Relaxed structures: P63mc AlN(11-20) on P21/c TaON(100)

1 cell of AlN(11-20) on 1 of TaON(100), with [0001] along [010]; the film is strained by +1.2% and −3.7% in the plane and +1.1% along its normal. The learned potential PET-MAD placed the film on the substrate, for up to three pairs of terminations. DFT then relaxed up to 6 Å on each side of the interface, with the rest of the substrate held and the rest of the film rigid, and the same atoms of each slab alone.

The interface (24 Al, 40 N, 16 O and 16 Ta atoms), relaxed in r2SCAN+rVV10:
96
Lattice="5.0313 0 0 0 5.1739 0 0 0 50.4" pbc="T T F"
O 1.169 0.209 6.661
O 1.349 2.797 6.661
Ta 2.157 1.401 7.803
Ta 0.357 3.987 7.806
N 3.767 0.172 8.394
N 3.779 2.757 8.396
N 1.295 0.059 9.148
N 1.22 2.645 9.149
Ta 4.754 1.399 9.763
Ta 2.793 3.986 9.761
O 3.395 2.288 10.889
O 4.152 4.875 10.888
O 0.858 1.373 11.542
O 1.659 3.96 11.54
Ta 2.291 2.242 12.645
Ta 0.225 4.829 12.645
N 3.742 0.995 13.376
N 3.805 3.582 13.376
N 1.29 0.886 13.936
N 1.226 3.473 13.936
Ta 4.807 2.226 14.667
Ta 2.74 4.813 14.667
O 4.168 0.496 15.791
O 3.379 3.083 15.791
O 0.864 2.208 16.409
O 1.652 4.795 16.409
Ta 0.225 0.478 17.533
Ta 2.291 3.065 17.533
N 3.742 1.818 18.264
N 3.805 4.405 18.264
N 1.29 1.709 18.824
N 1.226 4.296 18.824
Ta 2.74 0.463 19.555
Ta 4.807 3.049 19.555
O 4.171 1.336 20.684
O 3.372 3.871 20.67
O 1.66 0.462 21.265
O 0.853 3.039 21.331
Ta 0.217 1.336 22.426
Ta 2.342 3.845 22.42
N 3.795 0.035 23.018
N 3.778 2.626 23.331
N 1.262 5.131 23.567
N 1.304 2.562 23.803
Ta 2.709 1.153 24.429
Ta 4.846 4.028 24.439
O 4.739 0.837 25.208
O 2.933 4.389 25.298
N 2.686 1.771 26.489
N 0.23 3.506 26.466
Al 4.592 1.764 26.637
Al 2.109 3.519 26.552
N 0.206 0.926 28.138
Al 2.097 0.919 28.073
N 2.714 4.337 28.121
Al 4.608 4.351 28.056
N 0.192 3.523 29.649
N 2.712 1.746 29.656
Al 4.609 1.764 29.687
Al 2.092 3.506 29.673
N 0.198 0.934 31.244
Al 2.097 0.919 31.233
N 2.711 4.333 31.239
Al 4.611 4.348 31.23
N 2.712 1.749 32.805
Al 4.611 1.764 32.806
N 0.196 3.521 32.806
Al 2.095 3.506 32.806
N 0.196 0.934 34.374
Al 2.095 0.919 34.374
N 2.712 4.336 34.374
Al 4.611 4.351 34.374
N 2.712 1.749 35.942
Al 4.611 1.764 35.942
N 0.196 3.521 35.942
Al 2.095 3.506 35.942
N 0.196 0.934 37.511
Al 2.095 0.919 37.511
N 2.712 4.336 37.51
Al 4.611 4.351 37.51
N 2.714 1.748 39.074
Al 4.61 1.766 39.073
N 0.199 3.522 39.074
Al 2.094 3.504 39.073
N 0.193 0.944 40.645
Al 2.093 0.913 40.625
N 2.71 4.327 40.645
Al 4.609 4.357 40.624
N 2.723 1.748 42.209
Al 4.621 1.778 42.246
N 0.207 3.523 42.209
Al 2.104 3.494 42.248
Al 1.998 0.77 43.596
Al 4.514 4.5 43.596
N 0.234 0.939 43.764
N 2.75 4.33 43.765

The strained slab of P63mc AlN(11-20) alone (24 Al and 24 N atoms), relaxed in r2SCAN+rVV10:
48
Lattice="5.0313 0 0 0 5.1739 0 0 0 30.24" pbc="T T F"
N 2.763 1.75 6.492
N 0.247 3.538 6.492
Al 4.532 1.919 6.661
Al 2.016 3.368 6.661
Al 2.124 0.914 8.017
Al 4.64 4.373 8.017
N 0.226 0.947 8.058
N 2.742 4.34 8.059
N 2.727 1.746 9.624
Al 4.628 1.778 9.64
N 0.212 3.541 9.624
Al 2.113 3.509 9.64
N 0.215 0.945 11.2
Al 2.114 0.927 11.196
N 2.731 4.341 11.2
Al 4.629 4.36 11.196
N 2.73 1.757 12.767
Al 4.628 1.772 12.768
N 0.213 3.529 12.768
Al 2.112 3.514 12.768
N 0.213 0.943 14.336
Al 2.112 0.927 14.336
N 2.73 4.344 14.336
Al 4.628 4.359 14.336
N 2.73 1.757 15.904
Al 4.628 1.772 15.904
N 0.213 3.529 15.904
Al 2.112 3.514 15.904
N 0.213 0.943 17.473
Al 2.112 0.927 17.473
N 2.73 4.344 17.472
Al 4.628 4.359 17.472
N 2.731 1.756 19.036
Al 4.627 1.775 19.035
N 0.216 3.53 19.036
Al 2.111 3.512 19.035
Al 2.11 0.921 20.587
N 0.211 0.952 20.607
N 2.727 4.335 20.607
Al 4.627 4.365 20.586
N 2.74 1.756 22.171
Al 4.638 1.786 22.208
N 0.224 3.532 22.171
Al 2.122 3.502 22.21
Al 2.015 0.778 23.558
Al 4.531 4.508 23.558
N 0.251 0.948 23.726
N 2.768 4.339 23.727
